Relaxed structures from a DFT study of the aqueous equilibrium [Ru(OH)3(H2O)3]⁺ ⇌ [Ru(OH)4(H2O)2] + H⁺

They can include metastable forms and fragments. Learned potentials proposed many of the starting structures.

A dissolved species (9 H, 6 O and 1 Ru atoms, charge +1, triplet), relaxed in B3LYP-D4 in a continuum of water:
16
pbc="F F F"
Ru 0.078 0.253 -0.029
O 0.469 -1.505 1.127
O -0.334 -1.176 -1.573
O 1.902 0.251 -0.575
O -0.435 1.681 -1.177
O 0.357 1.34 1.502
O -1.983 0.139 0.513
H 0.137 -1.484 2.041
H 0.382 -1.266 -2.227
H -1.147 -1.013 -2.083
H -2.332 0.917 0.981
H -2.25 -0.638 1.034
H 1.412 -1.74 1.187
H 2.252 1.156 -0.659
H 0.219 1.817 -1.886
H 1.272 1.269 1.825

A dissolved species (9 H, 6 O and 1 Ru atoms, charge +1, triplet), relaxed in B3LYP-D4 in a continuum of water:
16
pbc="F F F"
Ru 0.079 0.322 0.029
O 0.509 -1.488 1.104
O -0.523 -1.059 -1.542
O 1.885 0.387 -0.568
O -0.548 1.719 -1.067
O 0.58 1.387 1.54
O -1.855 0.154 0.876
H -0.079 -1.647 1.865
H -0.114 -1.938 -1.458
H -0.288 -0.747 -2.433
H -2.574 -0.112 0.277
H -2.176 0.92 1.382
H 1.418 -1.549 1.447
H 2.017 -0.204 -1.331
H 0.168 2.16 -1.557
H 1.499 1.691 1.435

A dissolved species (9 H, 6 O and 1 Ru atoms, charge +1, triplet), relaxed in B3LYP-D4 in a continuum of water:
16
pbc="F F F"
Ru 0.036 0.388 -0.013
O 0.501 -1.431 1.036
O -0.498 -0.973 -1.626
O 1.85 0.516 -0.573
O -0.612 1.788 -1.09
O 0.48 1.434 1.528
O -1.919 0.173 0.776
H -0.032 -1.577 1.837
H -0.093 -1.854 -1.538
H -0.224 -0.648 -2.501
H -2.026 0.336 1.73
H -2.398 -0.649 0.572
H 1.432 -1.506 1.312
H 2.008 -0.03 -1.364
H 0.099 2.28 -1.537
H 1.396 1.754 1.451

A dissolved species (9 H, 6 O and 1 Ru atoms, charge +1, triplet), relaxed in B3LYP-D4 in a continuum of water:
16
pbc="F F F"
Ru -0.118 -0.006 0.225
O -1.746 0.923 -0.101
O 1.028 1.542 -0.734
O 1.754 -0.991 0.475
O 0.256 0.867 1.89
O -0.943 -1.54 0.948
O -0.303 -0.753 -1.764
H 1.953 -1.282 1.383
H 1.023 2.392 -0.258
H 0.126 -1.606 -1.949
H -1.216 -0.826 -2.093
H -2.107 1.351 0.696
H -0.463 1.457 2.174
H -1.912 -1.513 0.858
H 0.747 1.74 -1.645
H 1.919 -1.756 -0.103

A dissolved species (9 H, 6 O and 1 Ru atoms, charge +1, triplet), relaxed in B3LYP-D4 in a continuum of water:
16
pbc="F F F"
Ru -0.171 -0.236 -0.074
O -0.079 1.735 0.796
O 0.281 0.703 -1.933
O -0.501 -1.017 1.631
O 1.899 -0.254 0.436
O -0.031 -1.886 -0.982
O -2.009 0.095 -0.487
H 0.856 1.487 -1.887
H 0.406 1.771 1.639
H -0.951 2.131 0.971
H 2.522 -0.348 -0.305
H -0.493 0.96 -2.465
H 0.087 -2.631 -0.366
H 2.154 -0.924 1.095
H -2.601 -0.129 0.252
H -1.368 -1.458 1.678

A dissolved species (9 H, 6 O and 1 Ru atoms, charge +1, triplet), relaxed in B3LYP-D4 in a continuum of water:
16
pbc="F F F"
Ru 0.213 -0.047 0.298
O 0.36 -0.368 -1.813
O -0.209 0.281 2.136
O 2.09 -0.007 0.462
O 0.307 2.059 0.012
O 0.047 -1.914 0.645
O -1.888 0.143 -0.129
H -0.249 -0.563 2.619
H 0.066 -2.44 -0.174
H -0.091 2.412 -0.802
H -0.043 2.593 0.746
H 0.755 0.362 -2.321
H 2.452 -0.849 0.788
H -2.173 -0.287 -0.955
H 0.832 -1.175 -2.084
H -2.471 -0.199 0.572

A dissolved species (7 H, 5 O and 1 Ru atoms, charge +1, singlet), relaxed in B3LYP-D4 in a continuum of water:
13
pbc="F F F"
Ru -0.038 0.037 0.077
O -0.444 -1.411 -0.996
O 1.806 0.386 -0.843
O 0.883 -0.226 1.655
O -1.854 -0.25 1.071
O -0.593 1.731 -0.402
H 0.268 -1.617 -1.633
H 1.869 0.123 -1.779
H 0.1 2.205 -0.902
H -2.347 -1.032 0.762
H 2.554 -0.046 -0.392
H 0.264 -0.401 2.392
H -2.469 0.502 0.988

A dissolved species (9 H, 6 O and 1 Ru atoms, charge +1, singlet), relaxed in B3LYP-D4 in a continuum of water:
16
pbc="F F F"
Ru -0.025 0.143 0.347
O -0.432 0.497 2.116
O -0.79 1.612 -0.57
O 0.947 -1.484 0.446
O -1.877 -0.807 0.136
O 1.779 1.177 0.594
O 0.592 -0.214 -1.812
H -0.088 0.093 -2.435
H -0.133 2.316 -0.724
H 0.403 -2.278 0.299
H -2.434 -0.39 -0.546
H -1.3 0.123 2.36
H 1.921 1.49 1.505
H 0.722 -1.158 -2.004
H -1.843 -1.753 -0.093
H 2.558 0.632 0.38

A dissolved species (7 H, 5 O and 1 Ru atoms, charge +1, singlet), relaxed in B3LYP-D4 in a continuum of water:
13
pbc="F F F"
Ru 0.062 -0.09 0
O -0.339 -1.921 0.932
O -1.675 0.132 -0.587
O 0.522 1.695 -0.986
O 0.559 0.544 1.663
O 1.283 -0.973 -1.067
H 1.717 -0.357 -1.69
H 1.198 2.25 -0.558
H -2.245 -0.615 -0.317
H -0.251 2.272 -1.123
H -0.788 -2.571 0.362
H 0.848 1.477 1.641
H -0.891 -1.843 1.731

A dissolved species (9 H, 6 O and 1 Ru atoms, charge +1, triplet), relaxed in B3LYP-D4 in a continuum of water:
16
pbc="F F F"
Ru 0.132 0.312 -0.083
O 0.581 -1.452 1.065
O -0.407 -1.042 -1.639
O 1.982 0.353 -0.598
O -0.466 1.689 -1.221
O 0.573 1.451 1.374
O -1.815 0.094 0.768
H -0.026 -1.604 1.812
H -1.14 -1.65 -1.442
H 0.31 -1.587 -2.009
H -2.546 -0.021 0.136
H -2.079 0.82 1.361
H 1.479 -1.459 1.44
H 2.144 -0.19 -1.388
H -0.231 2.574 -0.89
H 1.51 1.713 1.315

A dissolved species (9 H, 6 O and 1 Ru atoms, charge +1, triplet), relaxed in B3LYP-D4 in a continuum of water:
16
pbc="F F F"
Ru 0.085 0.315 0.036
O 0.521 -1.497 1.105
O -0.515 -1.083 -1.522
O 1.889 0.382 -0.563
O -0.545 1.708 -1.062
O 0.584 1.381 1.546
O -1.849 0.144 0.885
H -0.101 -1.688 1.831
H 0.088 -1.843 -1.606
H -0.536 -0.67 -2.403
H -2.573 -0.108 0.287
H -2.163 0.903 1.407
H 1.412 -1.531 1.496
H 2.022 -0.206 -1.327
H 0.168 2.137 -1.567
H 1.514 1.655 1.458

A dissolved species with 12 outer waters (31 H, 17 O and 1 Ru atoms, charge +1, singlet), relaxed in B3LYP-D4 in a continuum of water:
49
pbc="F F F"
Ru -0.352 -0.344 -1.219
O -0.337 -2.056 -1.877
O 1.661 -0.022 -1.699
O 0.061 -0.097 0.573
O -2.383 -0.633 -0.857
O -0.797 1.097 -2.32
H 0.563 -2.381 -2.173
H 1.958 0.914 -1.462
H -0.006 1.466 -2.757
H -2.549 -1.42 -0.259
H 2.29 -0.646 -1.239
H -0.684 -0.302 1.214
H -2.824 0.144 -0.415
O -2.789 -2.582 0.896
H -2.219 -3.353 0.751
H -2.35 -2.061 1.615
O -3.534 1.487 0.342
H -2.997 2.228 -0.04
H -4.444 1.64 0.046
O 3.295 -1.752 -0.468
H 3.048 -1.544 0.467
H 4.236 -1.534 -0.548
O -1.577 -0.821 2.543
H -0.88 -1.027 3.212
H -2.114 -0.06 2.875
O -3.102 1.375 3.066
H -3.345 1.473 2.114
H -3.939 1.211 3.526
O 2.309 2.448 -1.112
H 3.208 2.565 -0.769
H 1.705 2.649 -0.349
O 2.272 -0.873 1.926
H 2.802 -0.103 2.186
H 1.512 -0.502 1.409
O 0.59 -1.537 4.072
H 0.809 -0.988 4.841
H 1.273 -1.319 3.397
O -1.754 3.19 -0.756
H -1.979 4.004 -1.232
H -1.464 2.544 -1.439
O 0.477 2.728 0.88
H 0.35 1.759 0.925
H -0.305 3.035 0.37
O 2.05 -3.082 -2.656
H 2.258 -2.416 -3.35
H 2.576 -2.795 -1.883
O 2.245 -0.83 -4.317
H 2.053 -0.379 -3.466
H 3.117 -0.501 -4.584

A dissolved species with 12 outer waters (31 H, 17 O and 1 Ru atoms, charge +1, singlet), relaxed in B3LYP-D4 in a continuum of water:
49
pbc="F F F"
Ru 0.07 1.432 -0.5
O -0.481 0.336 -1.893
O 2.017 1.576 -1.263
O 0.773 0.689 1.047
O -1.893 1.4 0.184
O -0.074 3.267 -0.652
H 0.253 0.177 -2.543
H 2.085 1.091 -2.126
H 0.76 3.637 -1.003
H -2.198 0.507 0.49
H 2.693 1.143 -0.657
H 0.086 0.49 1.738
H -2.065 2.059 0.932
O 1.749 0.063 -3.462
H 2.087 -0.871 -3.436
H 1.784 0.35 -4.387
O 0.197 -3.8 -2.874
H 0.277 -4.713 -2.558
H -0.25 -3.31 -2.139
O -2.32 1.702 4.389
H -1.796 0.969 3.984
H -1.752 2.064 5.086
O -2.293 3.17 2.057
H -2.348 2.724 2.937
H -3.152 3.633 1.931
O 1.275 -2.123 0.8
H 2.119 -2.249 0.311
H 1.21 -1.154 0.914
O -2.539 -1.11 0.986
H -2.047 -1.666 0.328
H -3.448 -1.445 1.016
O 2.546 -2.497 -3.15
H 1.711 -3.037 -3.074
H 3.07 -2.912 -3.853
O 3.629 -2.195 -0.671
H 4.331 -2.842 -0.507
H 3.321 -2.347 -1.6
O -0.944 -0.21 2.987
H -1.577 -0.663 2.376
H -0.488 -0.919 3.467
O 3.693 0.361 0.378
H 3.739 -0.553 0.009
H 3.047 0.3 1.102
O -0.878 -2.261 -0.851
H -0.081 -2.282 -0.256
H -0.806 -1.387 -1.292
O -4.679 4.512 1.586
H -5.399 3.904 1.352
H -5.012 4.992 2.361

A dissolved species with 12 outer waters (33 H, 18 O and 1 Ru atoms, charge +1, triplet), relaxed in B3LYP-D4 in a continuum of water:
52
pbc="F F F"
Ru 0.177 0.494 -0.451
O 0.414 -1.171 0.794
O -0.092 -0.908 -1.986
O 2.1 0.512 -0.685
O -0.16 1.857 -1.728
O 0.345 1.689 1.079
O -1.888 0.406 -0.066
H -0.325 -1.37 1.437
H -0.896 -1.466 -1.822
H 0.714 -1.483 -2.106
H -2.272 -0.457 -0.395
H -2.125 0.558 0.88
H 1.264 -1.137 1.324
H 2.374 -0.144 -1.354
H 0.102 2.752 -1.406
H 1.251 1.676 1.459
O -1.558 -1.673 2.52
H -1.252 -2.079 3.346
H -1.761 -0.733 2.739
O -1.791 1.032 2.566
H -2.271 1.754 2.998
H -0.948 1.413 2.202
O 3.365 2.854 -0.307
H 2.942 1.994 -0.566
H 2.619 3.484 -0.328
O -2.536 1.671 -3.091
H -2.332 1.986 -3.984
H -1.68 1.727 -2.598
O -4.055 -0.63 -3.124
H -3.519 0.202 -3.111
H -4.947 -0.359 -2.862
O 2.722 -1.013 2.08
H 2.912 -0.042 2.139
H 2.753 -1.349 2.988
O 0.739 4.057 -0.267
H 0.234 4.859 -0.064
H 0.497 3.397 0.423
O -3.185 -3.287 0.936
H -4.112 -3.233 1.215
H -2.692 -2.708 1.563
O 2.309 -1.979 -2.151
H 2.756 -2.367 -1.354
H 2.718 -2.389 -2.928
O 3.56 -2.811 0.106
H 3.322 -2.169 0.813
H 3.269 -3.672 0.443
O -2.493 -1.85 -1.27
H -2.861 -2.462 -0.587
H -3.203 -1.575 -1.9
O 2.985 1.701 2.147
H 3.223 2.217 2.931
H 3.29 2.221 1.362

A dissolved species with 12 outer waters (33 H, 18 O and 1 Ru atoms, charge +1, triplet), relaxed in B3LYP-D4 in a continuum of water:
52
pbc="F F F"
Ru 0.367 0.459 -0.5
O 0.343 -1.01 0.974
O -0.239 -1.097 -1.76
O 2.239 0.09 -0.791
O 0.241 1.681 -1.967
O 0.918 1.822 0.79
O -1.605 0.838 -0.089
H -0.553 -1.231 1.363
H -0.995 -1.639 -1.4
H 0.519 -1.7 -1.994
H -2.316 0.565 -0.743
H -1.935 1.616 0.461
H 1.003 -0.946 1.725
H 2.36 -0.706 -1.353
H 1.107 1.832 -2.382
H 1.883 1.935 0.753
O 2.117 -0.83 2.931
H 2.39 -1.674 3.32
H 2.899 -0.488 2.418
O 2.054 -2.307 -2.295
H 2.318 -2.401 -3.245
H 2.289 -3.142 -1.863
O 3.948 0.247 1.287
H 4.756 -0.25 1.089
H 3.384 0.178 0.471
O -1.74 1.108 -3.79
H -0.991 1.308 -3.175
H -1.374 0.484 -4.434
O -2.383 -2.312 -0.734
H -2.494 -3.272 -0.794
H -2.375 -2.095 0.226
O 0.39 1.339 3.431
H 0.961 0.552 3.539
H 0.532 1.569 2.479
O -2.059 -1.574 1.954
H -2.236 -0.759 2.495
H -2.058 -2.312 2.583
O -2.225 0.746 3.365
H -1.251 0.933 3.484
H -2.607 0.737 4.255
O -2.566 2.724 1.438
H -2.535 2.167 2.248
H -1.806 3.352 1.507
O -3.39 0.058 -1.86
H -3.205 -0.89 -1.707
H -2.859 0.32 -2.651
O 2.736 -2.432 -4.927
H 2.296 -3.146 -5.415
H 3.683 -2.583 -5.077
O -0.274 4.212 1.244
H 0.215 3.371 1.052
H 0.125 4.555 2.058
